Relaxed structures from a DFT study of these cases:
- bis(cyclopentadienyl)ruthenium adsorbed on a full inhibitor layer of butanal (bound by butanal → C4H8O*; 0.9 per nm²) on amorphous Si3N4 with 4.3 NH2 and 4.3 NH per nm²
- the reaction N-H* + RuCp2 → N-Ru(C5H5)* + CpH (RuCp2 = bis(cyclopentadienyl)ruthenium) at a full inhibitor layer of butanal (bound by butanal → C4H8O*; 0.9 per nm²) on amorphous Si3N4 with 4.3 NH2 and 4.3 NH per nm²
- the reaction N-[C4H8O]* + RuCp2 → N-Ru(C5H5)* + [C4H8O]C5H5* (RuCp2 = bis(cyclopentadienyl)ruthenium) at a full inhibitor layer of butanal (bound by butanal → C4H8O*; 0.9 per nm²) on amorphous Si3N4 with 4.3 NH2 and 4.3 NH per nm²

They can include metastable forms and reference structures, such as a clean host or a free molecule. Learned potentials proposed many of the starting structures, and made any amorphous part.

A slab (C14H46N46ORuSi31), relaxed in r2SCAN+rVV10 with the first 39 atoms held:
139
Lattice="10.7284 0 0 0.5929 10.8538 0 0 0 27.5" pbc="T T F"
H 2.188 4.547 6
H 5.754 2.33 6.18
H 10.494 4.261 6.169
H 3.997 7.335 6.398
H 6.981 8.052 6.417
H 3.483 2.948 6.589
H 6.258 10.457 6.727
H 5.228 4.859 6.786
Si 1.007 4.577 6.898
H 1.956 8.568 7.009
H 10.335 1.802 7.178
N 3.734 6.919 7.282
Si 5.192 1.868 7.478
N 3.711 2.662 7.536
N 8.811 6.255 7.483
H 2.967 10.382 7.474
N 5.474 0.144 7.553
H 8.732 0.884 7.605
H 11.187 8.916 7.608
N 0.959 6.191 7.706
Si 7.428 7.49 7.714
N 8.138 0.096 7.828
Si 4.791 5.75 7.882
Si 2.231 7.385 7.867
N 10.335 8.554 8.019
N 1.193 3.546 8.275
Si 10.277 6.88 8.401
N 3.258 10.443 8.433
Si 10.619 2.415 8.501
N 6.178 6.616 8.522
Si 6.697 0.455 8.707
N 6.376 2.136 8.839
Si 2.889 3.427 8.774
Si 9.291 9.658 8.783
Si 8.696 4.95 8.914
N 7.897 8.588 8.904
N 9.094 3.269 8.985
N 3.942 4.813 9.137
N 2.371 7.853 9.543
Si 2.242 0.798 9.615
N 0.53 1.118 9.591
Si 3.468 9.265 9.633
Si 7.502 3.027 9.832
N 9.794 5.988 9.787
N 7.273 4.739 9.888
N 3.068 2.263 10.003
N 4.979 8.666 9.965
Si 6.632 8.935 10.013
Si 6.395 6.182 10.204
N 7.131 10.542 10.319
N 9.729 10.467 10.335
Si 3.895 5.093 10.822
N 3.361 10.552 10.821
Si 10.569 0.227 11.012
Si 1.969 7.095 11.126
N 6.905 7.608 11.115
N 4.985 6.273 11.219
N 2.286 5.365 11.307
N 7.82 2.451 11.441
Si 10.028 5.773 11.442
Si 8.44 10.33 11.471
Si 3.658 2.469 11.624
N 4.643 3.802 11.579
Si 4.78 7.949 11.578
N 10.511 4.143 11.781
N 0.386 7.077 11.808
N 3.09 8.017 12.085
N 0.885 9.695 12.073
N 4.77 1.284 12.199
N 8.865 8.823 12.207
Si 4.392 10.736 12.244
N 10.539 1.411 12.28
Si 9.465 2.786 12.255
H 5.141 4.005 12.441
Si 1.418 4.276 12.4
Si 6.486 1.766 12.519
N 8.676 6.03 12.463
Si 7.85 7.509 12.525
N 2.246 2.759 12.612
Si 10.489 8.501 12.563
N 5.256 9.304 12.582
N 7.422 0.378 12.873
Si 2.318 9.33 12.978
H 8.509 5.317 13.163
N 2.418 0.049 13.319
Si 1.319 1.426 13.275
H 5.806 9.166 13.424
H 7.869 10.645 13.683
N 6.259 2.897 13.779
N 9.095 3.224 13.901
N 1.186 4.873 14.015
H 7.059 3.406 14.13
H 4.704 5.548 14.085
H 0.698 5.76 14.099
N 7.083 7.697 14.066
O 10.368 8.289 14.215
H 9.878 3.745 14.292
H 8.897 2.436 14.507
H 5.545 2.752 14.474
H 6.58 6.913 14.471
H 2.19 7.568 14.497
N 1.957 8.556 14.484
H 1.989 4.873 14.631
H 7.789 7.981 14.739
N 0.871 1.591 14.929
C 4.401 5.564 15.123
C 0.674 8.799 15.073
H 11.266 9.887 15.153
H 0.525 2.481 15.254
H 8.292 5.306 15.427
H 3.845 3.424 15.522
H 1.586 1.25 15.556
H 4.557 7.732 15.666
C 3.957 4.435 15.885
C 4.316 6.722 15.959
C 7.85 5.184 16.404
H 0.772 7.1 16.368
C 0.51 8.165 16.439
H 7.47 2.979 16.514
H 10.178 8.209 16.707
Ru 5.708 5.3 16.858
C 7.425 3.95 16.983
C 3.593 4.899 17.187
C 3.819 6.308 17.233
H 7.844 7.267 17.227
H 2.397 8.81 17.222
C 7.62 6.22 17.359
C 1.344 8.847 17.513
H 1.074 9.908 17.553
H 3.211 4.29 17.992
H 3.65 6.949 18.084
C 6.937 4.223 18.297
C 7.059 5.627 18.53
H 1.382 7.148 18.861
C 1.142 8.214 18.883
H 6.546 3.496 18.993
H 10.83 8.303 19.205
H 6.777 6.147 19.432
H 1.767 8.684 19.645

A slab (C14H46N46ORuSi31), relaxed in r2SCAN+rVV10 with the first 39 atoms held:
139
Lattice="10.7284 0 0 0.5929 10.8538 0 0 0 27.5" pbc="T T F"
H 2.188 4.547 6
H 5.754 2.33 6.18
H 10.494 4.261 6.169
H 3.997 7.335 6.398
H 6.981 8.052 6.417
H 3.483 2.948 6.589
H 6.258 10.457 6.727
H 5.228 4.859 6.786
Si 1.007 4.577 6.898
H 1.956 8.568 7.009
H 10.335 1.802 7.178
N 3.734 6.919 7.282
Si 5.192 1.868 7.478
N 3.711 2.662 7.536
N 8.811 6.255 7.483
H 2.967 10.382 7.474
N 5.474 0.144 7.553
H 8.732 0.884 7.605
H 11.187 8.916 7.608
N 0.959 6.191 7.706
Si 7.428 7.49 7.714
N 8.138 0.096 7.828
Si 4.791 5.75 7.882
Si 2.231 7.385 7.867
N 10.335 8.554 8.019
N 1.193 3.546 8.275
Si 10.277 6.88 8.401
N 3.258 10.443 8.433
Si 10.619 2.415 8.501
N 6.178 6.616 8.522
Si 6.697 0.455 8.707
N 6.376 2.136 8.839
Si 2.889 3.427 8.774
Si 9.291 9.658 8.783
Si 8.696 4.95 8.914
N 7.897 8.588 8.904
N 9.094 3.269 8.985
N 3.942 4.813 9.137
N 2.371 7.853 9.543
Si 2.234 0.797 9.613
N 0.521 1.117 9.599
Si 3.468 9.263 9.631
Si 7.5 3.029 9.831
N 9.799 5.984 9.794
N 7.272 4.739 9.884
N 3.062 2.262 10.001
N 4.982 8.671 9.962
Si 6.635 8.933 10.015
Si 6.399 6.183 10.204
N 7.131 10.54 10.323
N 9.72 10.451 10.348
Si 3.89 5.105 10.818
N 3.35 10.55 10.816
Si 10.557 0.222 11.02
Si 1.959 7.1 11.12
N 6.928 7.603 11.105
N 4.986 6.281 11.213
N 2.272 5.373 11.273
N 7.811 2.461 11.446
Si 10.028 5.774 11.457
Si 8.43 10.326 11.49
Si 3.654 2.474 11.619
N 4.63 3.814 11.586
Si 4.77 7.953 11.57
N 10.518 4.143 11.815
N 11.112 7.083 11.827
N 3.088 8.025 12.064
N 0.876 9.698 12.087
N 4.764 1.284 12.184
Si 4.385 10.737 12.226
N 10.517 1.406 12.294
Si 9.451 2.799 12.266
N 8.853 8.831 12.269
Si 1.445 4.298 12.402
Si 6.472 1.783 12.516
H 5.085 4.028 12.47
N 8.678 6.03 12.478
Si 7.838 7.5 12.536
N 2.246 2.759 12.609
Si 10.486 8.504 12.601
N 5.259 9.31 12.567
N 7.405 0.393 12.883
Si 2.32 9.33 12.967
Si 1.311 1.44 13.249
H 8.563 5.347 13.219
N 2.411 0.056 13.309
H 5.741 9.155 13.447
H 7.817 10.648 13.68
N 6.207 2.902 13.785
N 9.029 3.222 13.907
N 1.459 5.03 13.973
N 6.984 7.624 14.037
H 6.988 3.445 14.125
H 0.817 5.802 14.109
H 6.334 6.888 14.288
O 10.397 8.317 14.257
H 8.633 2.449 14.432
H 9.868 3.516 14.399
H 2.26 7.507 14.395
N 2.007 8.49 14.446
H 5.533 2.678 14.506
H 4.855 0.483 14.684
H 1.37 4.371 14.736
H 7.603 7.796 14.82
N 0.838 1.831 14.868
H 3.674 4.034 15.076
C 0.761 8.675 15.119
H 10.72 1.385 15.196
H 0.652 9.748 15.352
H 1.581 1.665 15.541
C 4.838 0.376 15.756
C 3.831 3.898 16.137
H 3.326 10.6 16.108
H 0.722 6.81 16.156
H 6.935 0.87 16.371
H 6.013 4.333 16.408
C 0.633 7.875 16.404
H 3.517 7.899 16.433
C 3.694 0.01 16.525
C 5.932 0.581 16.651
C 5.061 4.068 16.844
H 10.342 8.025 16.77
H 1.777 3.401 16.882
Ru 4.37 2.017 17.125
C 2.822 3.568 17.094
H 2.901 6.485 17.298
C 3.01 7.572 17.341
C 1.647 8.241 17.492
H 1.765 9.332 17.519
C 4.671 10.847 17.9
C 5.462 0.342 17.979
C 4.813 3.84 18.232
H 3.657 7.808 18.189
C 3.428 3.529 18.386
H 1.224 7.963 18.462
H 4.031 10.604 18.733
H 6.047 0.412 18.882
H 5.543 3.896 19.024
H 2.926 3.309 19.316

A slab (C14H46N46ORuSi31), relaxed in r2SCAN+rVV10 with the first 39 atoms held:
139
Lattice="10.7284 0 0 0.5929 10.8538 0 0 0 27.5" pbc="T T F"
H 2.188 4.547 6
H 5.754 2.33 6.18
H 10.494 4.261 6.169
H 3.997 7.335 6.398
H 6.981 8.052 6.417
H 3.483 2.948 6.589
H 6.258 10.457 6.727
H 5.228 4.859 6.786
Si 1.007 4.577 6.898
H 1.956 8.568 7.009
H 10.335 1.802 7.178
N 3.734 6.919 7.282
Si 5.192 1.868 7.478
N 3.711 2.662 7.536
N 8.811 6.255 7.483
H 2.967 10.382 7.474
N 5.474 0.144 7.553
H 8.732 0.884 7.605
H 11.187 8.916 7.608
N 0.959 6.191 7.706
Si 7.428 7.49 7.714
N 8.138 0.096 7.828
Si 4.791 5.75 7.882
Si 2.231 7.385 7.867
N 10.335 8.554 8.019
N 1.193 3.546 8.275
Si 10.277 6.88 8.401
N 3.258 10.443 8.433
Si 10.619 2.415 8.501
N 6.178 6.616 8.522
Si 6.697 0.455 8.707
N 6.376 2.136 8.839
Si 2.889 3.427 8.774
Si 9.291 9.658 8.783
Si 8.696 4.95 8.914
N 7.897 8.588 8.904
N 9.094 3.269 8.985
N 3.942 4.813 9.137
N 2.371 7.853 9.543
Si 2.242 0.798 9.615
N 0.531 1.12 9.591
Si 3.468 9.265 9.633
Si 7.502 3.027 9.832
N 9.794 5.988 9.787
N 7.274 4.739 9.889
N 3.068 2.263 10.003
N 4.978 8.667 9.964
Si 6.631 8.936 10.012
Si 6.395 6.182 10.204
N 7.131 10.542 10.318
N 9.729 10.47 10.333
Si 3.895 5.092 10.821
N 3.36 10.552 10.822
Si 10.57 0.228 11.011
Si 1.971 7.095 11.126
N 6.902 7.609 11.116
N 4.984 6.273 11.218
N 2.287 5.364 11.307
N 7.821 2.45 11.441
Si 10.029 5.773 11.441
Si 8.441 10.33 11.469
Si 3.66 2.468 11.623
N 4.646 3.801 11.577
Si 4.782 7.95 11.578
N 10.512 4.142 11.779
N 0.388 7.076 11.807
N 3.092 8.016 12.086
N 0.886 9.696 12.071
N 4.771 1.283 12.199
N 8.868 8.822 12.199
Si 4.392 10.736 12.245
N 10.541 1.41 12.281
Si 9.466 2.786 12.254
H 5.147 4.002 12.437
Si 1.418 4.275 12.399
Si 6.488 1.764 12.519
N 8.678 6.03 12.462
Si 7.852 7.51 12.522
N 2.249 2.759 12.612
Si 10.49 8.501 12.559
N 5.256 9.304 12.583
N 7.423 0.376 12.873
Si 2.318 9.33 12.977
H 8.502 5.313 13.155
N 2.419 0.048 13.322
Si 1.321 1.426 13.275
H 5.816 9.168 13.418
H 7.869 10.642 13.682
N 6.264 2.897 13.776
N 9.097 3.225 13.899
N 1.181 4.872 14.014
H 4.701 5.54 14.024
H 7.066 3.409 14.121
H 0.691 5.758 14.094
N 7.089 7.704 14.063
O 10.364 8.292 14.211
H 9.879 3.748 14.289
H 8.9 2.437 14.507
H 5.552 2.759 14.475
H 6.579 6.926 14.472
H 2.181 7.568 14.494
N 1.951 8.556 14.481
H 1.983 4.876 14.631
H 7.798 7.985 14.735
N 0.874 1.598 14.928
C 4.391 5.567 15.059
C 0.668 8.803 15.068
H 11.261 9.892 15.145
H 0.536 2.494 15.248
H 8.287 5.341 15.416
H 3.839 3.43 15.482
H 1.589 1.257 15.557
H 4.525 7.743 15.57
C 3.945 4.446 15.831
C 4.291 6.734 15.878
C 7.835 5.221 16.388
H 0.78 7.113 16.373
C 0.502 8.174 16.437
H 7.469 3.015 16.504
H 10.168 8.204 16.697
Ru 5.683 5.33 16.814
C 7.41 3.988 16.968
C 3.568 4.924 17.125
C 3.786 6.336 17.153
H 7.806 7.309 17.201
H 2.372 8.861 17.225
C 7.587 6.261 17.335
C 1.318 8.871 17.515
H 1.024 9.927 17.557
H 3.18 4.324 17.933
H 3.605 6.988 17.992
C 6.904 4.265 18.274
C 7.013 5.671 18.501
H 1.391 7.168 18.856
C 1.128 8.229 18.882
H 6.511 3.539 18.969
H 10.814 8.294 19.203
H 6.719 6.193 19.398
H 1.742 8.71 19.647

A slab (C4H36N46OSi31), relaxed in r2SCAN+rVV10 with the first 39 atoms held:
118
Lattice="10.7284 0 0 0.5929 10.8538 0 0 0 27.5" pbc="T T F"
H 2.188 4.547 6
H 5.754 2.33 6.18
H 10.494 4.261 6.169
H 3.997 7.335 6.398
H 6.981 8.052 6.417
H 3.483 2.948 6.589
H 6.258 10.457 6.727
H 5.228 4.859 6.786
Si 1.007 4.577 6.898
H 1.956 8.568 7.009
H 10.335 1.802 7.178
N 3.734 6.919 7.282
Si 5.192 1.868 7.478
N 3.711 2.662 7.536
N 8.811 6.255 7.483
H 2.967 10.382 7.474
N 5.474 0.144 7.553
H 8.732 0.884 7.605
H 11.187 8.916 7.608
N 0.959 6.191 7.706
Si 7.428 7.49 7.714
N 8.138 0.096 7.828
Si 4.791 5.75 7.882
Si 2.231 7.385 7.867
N 10.335 8.554 8.019
N 1.193 3.546 8.275
Si 10.277 6.88 8.401
N 3.258 10.443 8.433
Si 10.619 2.415 8.501
N 6.178 6.616 8.522
Si 6.697 0.455 8.707
N 6.376 2.136 8.839
Si 2.889 3.427 8.774
Si 9.291 9.658 8.783
Si 8.696 4.95 8.914
N 7.897 8.588 8.904
N 9.094 3.269 8.985
N 3.942 4.813 9.137
N 2.371 7.853 9.543
Si 2.234 0.8 9.609
N 0.524 1.124 9.594
Si 3.459 9.267 9.639
Si 7.497 3.031 9.841
N 9.795 5.991 9.792
N 7.276 4.748 9.895
N 3.067 2.262 9.998
N 4.975 8.68 9.951
Si 6.62 8.945 9.987
Si 6.382 6.187 10.205
N 7.134 10.542 10.318
N 9.734 10.457 10.33
Si 3.894 5.086 10.821
N 3.326 10.556 10.822
Si 10.568 0.222 11.015
Si 1.995 7.103 11.136
N 6.844 7.647 11.142
N 4.969 6.275 11.194
N 2.29 5.365 11.31
N 7.802 2.456 11.455
Si 10.041 5.781 11.452
Si 8.448 10.291 11.46
Si 3.654 2.462 11.619
N 4.643 3.796 11.592
Si 4.832 7.955 11.583
N 10.511 4.144 11.793
N 0.411 7.072 11.822
N 3.124 8.044 12.083
N 0.873 9.689 12.082
N 4.754 1.263 12.182
N 8.866 8.779 12.177
Si 4.35 10.732 12.247
N 10.515 1.404 12.287
Si 9.455 2.792 12.265
Si 1.423 4.269 12.397
Si 6.466 1.743 12.521
H 5.091 4.034 12.471
N 8.707 6.047 12.491
Si 7.822 7.485 12.544
N 2.237 2.744 12.6
Si 10.486 8.485 12.573
N 5.235 9.311 12.651
N 7.34 0.301 12.844
H 6.193 9.587 12.842
Si 2.305 9.32 12.988
H 8.427 5.28 13.09
N 2.393 0.043 13.327
Si 1.302 1.42 13.278
N 6.233 2.802 13.834
H 8.114 10.761 13.755
N 9.067 3.238 13.903
N 1.236 4.858 14.023
N 6.926 7.408 13.996
H 0.764 5.75 14.131
H 6.995 3.354 14.2
H 6.168 8.035 14.215
O 10.358 8.299 14.223
H 9.82 3.795 14.3
H 8.864 2.47 14.532
H 5.464 2.661 14.468
H 2.174 7.54 14.479
N 1.951 8.53 14.48
H 2.053 4.826 14.618
H 7.447 7.149 14.821
N 0.846 1.591 14.926
C 0.674 8.791 15.076
H 0.479 2.48 15.233
H 0.558 9.881 15.155
H 1.568 1.281 15.562
H 0.727 7.094 16.373
C 0.518 8.17 16.449
H 10.199 8.267 16.75
H 2.465 8.737 17.15
C 1.427 8.82 17.484
H 1.203 9.893 17.52
H 1.516 7.151 18.868
C 1.269 8.215 18.872
H 10.969 8.312 19.229
H 1.92 8.706 19.597

A slab (C14H46N46ORuSi31), relaxed in r2SCAN+rVV10 with the first 39 atoms held:
139
Lattice="10.7284 0 0 0.5929 10.8538 0 0 0 27.5" pbc="T T F"
H 2.188 4.547 6
H 5.754 2.33 6.18
H 10.494 4.261 6.169
H 3.997 7.335 6.398
H 6.981 8.052 6.417
H 3.483 2.948 6.589
H 6.258 10.457 6.727
H 5.228 4.859 6.786
Si 1.007 4.577 6.898
H 1.956 8.568 7.009
H 10.335 1.802 7.178
N 3.734 6.919 7.282
Si 5.192 1.868 7.478
N 3.711 2.662 7.536
N 8.811 6.255 7.483
H 2.967 10.382 7.474
N 5.474 0.144 7.553
H 8.732 0.884 7.605
H 11.187 8.916 7.608
N 0.959 6.191 7.706
Si 7.428 7.49 7.714
N 8.138 0.096 7.828
Si 4.791 5.75 7.882
Si 2.231 7.385 7.867
N 10.335 8.554 8.019
N 1.193 3.546 8.275
Si 10.277 6.88 8.401
N 3.258 10.443 8.433
Si 10.619 2.415 8.501
N 6.178 6.616 8.522
Si 6.697 0.455 8.707
N 6.376 2.136 8.839
Si 2.889 3.427 8.774
Si 9.291 9.658 8.783
Si 8.696 4.95 8.914
N 7.897 8.588 8.904
N 9.094 3.269 8.985
N 3.942 4.813 9.137
N 2.371 7.853 9.543
Si 2.234 0.799 9.61
N 0.525 1.13 9.601
Si 3.457 9.266 9.638
N 9.791 5.998 9.79
Si 7.496 3.028 9.855
N 7.276 4.748 9.895
N 4.971 8.673 9.948
N 3.066 2.26 9.998
Si 6.615 8.943 9.979
Si 6.385 6.185 10.206
N 7.121 10.538 10.309
N 9.725 10.476 10.319
Si 3.904 5.075 10.826
N 3.327 10.555 10.823
Si 10.555 0.238 11.011
Si 2.004 7.098 11.131
N 6.838 7.651 11.147
N 4.977 6.267 11.204
N 2.299 5.361 11.309
Si 10.043 5.788 11.444
Si 8.435 10.291 11.438
N 7.801 2.477 11.481
Si 3.654 2.447 11.62
N 4.641 3.782 11.6
Si 4.837 7.951 11.58
N 10.513 4.146 11.763
N 0.422 7.074 11.819
N 3.129 8.04 12.079
N 8.886 8.777 12.133
N 0.881 9.699 12.059
N 4.753 1.254 12.185
Si 4.349 10.732 12.246
N 10.487 1.408 12.299
Si 9.441 2.818 12.268
Si 1.412 4.269 12.38
H 5.099 3.976 12.486
N 8.711 6.056 12.485
Si 7.84 7.5 12.534
Si 10.496 8.496 12.549
Si 6.457 1.757 12.594
N 2.219 2.738 12.592
N 5.238 9.309 12.651
N 7.28 0.247 12.825
H 6.208 9.603 12.757
Si 2.306 9.322 12.97
H 8.473 5.295 13.113
N 2.39 0.041 13.332
Si 1.283 1.413 13.267
H 7.731 0.01 13.695
N 6.312 2.768 13.926
N 9.117 3.347 13.891
H 7.053 3.453 13.971
N 1.17 4.896 13.991
H 5.478 5.006 14.006
H 0.664 5.776 14.03
N 6.983 7.472 14.012
H 6.218 8.1 14.207
O 10.347 8.343 14.206
H 9.91 3.848 14.285
H 2.165 7.508 14.4
N 1.952 8.498 14.449
H 3.292 3.51 14.493
H 8.688 2.731 14.567
H 1.961 4.937 14.619
H 6.25 10.643 14.579
H 7.553 7.317 14.831
N 0.821 1.571 14.918
C 4.993 5.008 14.976
H 4.539 6.005 15.102
C 0.687 8.739 15.076
H 0.286 2.381 15.19
C 4.016 3.872 15.207
H 0.597 9.822 15.247
C 5.76 0.248 15.547
H 1.591 1.429 15.559
H 7.97 0.709 15.712
Ru 5.556 2.451 15.896
C 6.981 0.733 16.145
C 5.932 4.648 16.108
H 6.917 5.077 16.243
H 0.656 6.925 16.198
H 3.677 0.165 16.284
C 0.538 8 16.392
C 4.705 0.446 16.457
C 3.936 3.631 16.602
H 10.242 8.143 16.752
H 2.551 8.335 17.048
H 3.14 3.132 17.138
C 5.162 4.118 17.173
C 6.662 1.239 17.422
C 1.539 8.458 17.443
C 5.254 1.081 17.614
H 1.407 9.533 17.615
H 7.354 1.679 18.124
H 5.451 4.044 18.211
H 4.703 1.384 18.491
H 1.552 6.63 18.608
C 1.393 7.702 18.757
H 11.122 7.83 19.178
H 2.115 8.043 19.501

A slab (C9H40N46ORuSi31), relaxed in r2SCAN+rVV10 with the first 39 atoms held:
128
Lattice="10.7284 0 0 0.5929 10.8538 0 0 0 27.5" pbc="T T F"
H 2.188 4.547 6
H 5.754 2.33 6.18
H 10.494 4.261 6.169
H 3.997 7.335 6.398
H 6.981 8.052 6.417
H 3.483 2.948 6.589
H 6.258 10.457 6.727
H 5.228 4.859 6.786
Si 1.007 4.577 6.898
H 1.956 8.568 7.009
H 10.335 1.802 7.178
N 3.734 6.919 7.282
Si 5.192 1.868 7.478
N 3.711 2.662 7.536
N 8.811 6.255 7.483
H 2.967 10.382 7.474
N 5.474 0.144 7.553
H 8.732 0.884 7.605
H 11.187 8.916 7.608
N 0.959 6.191 7.706
Si 7.428 7.49 7.714
N 8.138 0.096 7.828
Si 4.791 5.75 7.882
Si 2.231 7.385 7.867
N 10.335 8.554 8.019
N 1.193 3.546 8.275
Si 10.277 6.88 8.401
N 3.258 10.443 8.433
Si 10.619 2.415 8.501
N 6.178 6.616 8.522
Si 6.697 0.455 8.707
N 6.376 2.136 8.839
Si 2.889 3.427 8.774
Si 9.291 9.658 8.783
Si 8.696 4.95 8.914
N 7.897 8.588 8.904
N 9.094 3.269 8.985
N 3.942 4.813 9.137
N 2.371 7.853 9.543
Si 2.242 0.8 9.614
N 0.528 1.12 9.59
Si 3.462 9.267 9.639
Si 7.502 3.034 9.82
N 9.793 5.993 9.791
N 7.273 4.748 9.889
N 4.974 8.67 9.948
N 3.078 2.26 10.014
Si 6.618 8.945 9.988
Si 6.377 6.184 10.204
N 7.114 10.548 10.325
N 9.72 10.458 10.321
Si 3.888 5.077 10.824
N 3.359 10.562 10.821
Si 10.554 0.223 11.001
Si 1.986 7.099 11.13
N 6.836 7.644 11.141
N 4.966 6.265 11.196
N 2.283 5.363 11.309
N 7.833 2.458 11.415
Si 10.034 5.785 11.451
Si 8.442 10.309 11.459
N 4.626 3.784 11.603
Si 4.826 7.947 11.578
Si 3.622 2.463 11.662
N 10.508 4.15 11.783
N 0.401 7.076 11.822
N 3.114 8.04 12.074
N 0.854 9.682 12.055
Si 9.453 2.801 12.243
N 8.84 8.793 12.187
N 10.496 1.407 12.263
Si 4.324 10.72 12.288
N 4.714 1.282 12.37
Si 1.41 4.275 12.405
Si 6.527 1.807 12.516
H 5.062 4.014 12.494
N 8.699 6.051 12.487
Si 7.809 7.484 12.544
N 2.199 2.738 12.617
Si 10.465 8.49 12.567
N 5.217 9.298 12.662
N 7.412 0.369 12.837
H 6.166 9.564 12.9
Si 2.273 9.305 12.97
H 8.424 5.277 13.082
N 2.332 0.028 13.304
Si 1.252 1.406 13.27
H 8.017 10.752 13.731
N 6.168 2.84 13.81
N 9.053 3.266 13.869
N 1.232 4.865 14.026
N 6.91 7.399 13.989
H 0.799 5.773 14.15
H 6.912 3.394 14.214
H 6.092 7.949 14.196
O 10.343 8.314 14.218
H 9.805 3.802 14.294
H 2.181 7.52 14.449
H 8.728 2.546 14.5
N 1.943 8.506 14.463
H 2.026 4.758 14.643
Ru 4.963 1.635 14.797
H 7.386 7.082 14.819
N 0.73 1.523 14.897
C 0.674 8.744 15.086
H 0.143 2.295 15.171
H 0.567 9.829 15.229
H 1.459 1.383 15.579
H 5.952 9.766 15.662
H 3.445 10.654 15.791
C 5.651 10.741 16.017
C 3.718 0.354 16.119
H 0.669 6.958 16.256
C 0.53 8.036 16.417
C 5.942 0.923 16.492
H 7.018 0.848 16.573
C 3.767 1.7 16.574
H 2.923 2.359 16.722
C 5.141 2.055 16.841
H 10.228 8.168 16.763
H 2.53 8.413 17.1
H 5.492 2.992 17.246
C 1.508 8.544 17.467
H 1.369 9.624 17.592
H 1.495 6.767 18.709
C 1.339 7.844 18.808
H 11.061 7.994 19.207
H 2.05 8.216 19.547

A slab (C14H46N46ORuSi31), relaxed in r2SCAN+rVV10 with the first 39 atoms held:
139
Lattice="10.7284 0 0 0.5929 10.8538 0 0 0 27.5" pbc="T T F"
H 2.188 4.547 6
H 5.754 2.33 6.18
H 10.494 4.261 6.169
H 3.997 7.335 6.398
H 6.981 8.052 6.417
H 3.483 2.948 6.589
H 6.258 10.457 6.727
H 5.228 4.859 6.786
Si 1.007 4.577 6.898
H 1.956 8.568 7.009
H 10.335 1.802 7.178
N 3.734 6.919 7.282
Si 5.192 1.868 7.478
N 3.711 2.662 7.536
N 8.811 6.255 7.483
H 2.967 10.382 7.474
N 5.474 0.144 7.553
H 8.732 0.884 7.605
H 11.187 8.916 7.608
N 0.959 6.191 7.706
Si 7.428 7.49 7.714
N 8.138 0.096 7.828
Si 4.791 5.75 7.882
Si 2.231 7.385 7.867
N 10.335 8.554 8.019
N 1.193 3.546 8.275
Si 10.277 6.88 8.401
N 3.258 10.443 8.433
Si 10.619 2.415 8.501
N 6.178 6.616 8.522
Si 6.697 0.455 8.707
N 6.376 2.136 8.839
Si 2.889 3.427 8.774
Si 9.291 9.658 8.783
Si 8.696 4.95 8.914
N 7.897 8.588 8.904
N 9.094 3.269 8.985
N 3.942 4.813 9.137
N 2.371 7.853 9.543
Si 2.203 0.801 9.604
N 0.498 1.111 9.604
Si 3.448 9.271 9.64
Si 7.504 3.035 9.827
N 9.806 5.978 9.781
N 7.268 4.745 9.877
N 3.048 2.26 9.996
N 4.966 8.684 9.967
Si 6.622 8.936 9.999
Si 6.395 6.191 10.202
N 7.158 10.531 10.331
N 9.767 10.36 10.378
Si 3.899 5.107 10.821
N 3.272 10.556 10.825
Si 10.592 0.159 11.08
Si 1.972 7.118 11.141
N 6.924 7.621 11.1
N 4.987 6.292 11.221
N 2.294 5.381 11.306
N 7.817 2.471 11.437
Si 10.045 5.752 11.429
Si 8.453 10.249 11.499
Si 3.644 2.472 11.606
N 4.637 3.806 11.579
Si 4.759 7.97 11.595
N 10.533 4.128 11.781
N 0.387 7.057 11.82
N 4.748 1.27 12.147
N 3.072 8.055 12.097
Si 9.466 2.786 12.246
Si 4.328 10.744 12.227
N 10.525 1.396 12.297
N 8.857 8.783 12.342
N 0.856 9.665 12.301
Si 1.435 4.281 12.39
N 8.677 5.973 12.417
Si 6.458 1.756 12.466
H 5.096 4.015 12.461
Si 7.836 7.434 12.521
N 2.243 2.759 12.608
N 5.211 9.325 12.605
Si 10.49 8.41 12.68
N 7.301 0.309 12.83
H 6.141 9.504 12.958
H 8.519 5.281 13.139
Si 2.345 9.306 13.187
N 2.411 0.08 13.344
Si 1.312 1.437 13.29
H 7.712 0.162 13.737
N 6.237 2.842 13.774
N 9.086 3.233 13.895
N 6.878 7.38 13.95
N 1.257 4.887 14.017
H 6.185 6.642 13.985
H 7.051 3.314 14.148
H 0.834 5.808 14.099
H 9.853 3.785 14.274
O 10.407 7.933 14.287
H 8.94 2.45 14.522
H 5.536 2.618 14.464
H 2.397 7.563 14.543
H 2.108 4.862 14.566
H 8.391 9.497 14.625
N 2.407 8.564 14.694
H 5.123 8.929 14.728
H 7.393 7.399 14.819
N 0.85 1.648 14.938
H 10.958 9.777 15.012
H 0.661 2.583 15.269
C 10.348 8.921 15.319
H 6.372 0.542 15.552
H 1.445 1.151 15.587
C 8.922 9.429 15.573
H 3.609 0.373 15.725
H 8.956 0.621 15.714
C 4.966 9.127 15.775
H 1.207 6.401 16.209
H 8.365 8.7 16.175
C 4.426 10.346 16.306
C 8.917 10.782 16.284
C 6.929 0.495 16.49
H 5.551 7.207 16.725
C 10.901 8.415 16.658
Ru 2.926 8.804 16.738
C 1.213 7.314 16.788
C 5.169 8.212 16.818
H 6.966 1.505 16.908
H 6.948 10.722 17.173
H 10.026 8.097 17.259
H 9.396 10.687 17.261
C 0.98 9.469 17.39
H 0.703 10.512 17.437
C 4.291 10.172 17.709
C 1.843 7.44 18.038
C 4.706 8.834 18.022
H 3.343 0.056 18.413
C 1.697 8.811 18.44
H 2.403 6.678 18.561
H 4.705 8.391 19.007
H 2.071 9.245 19.356
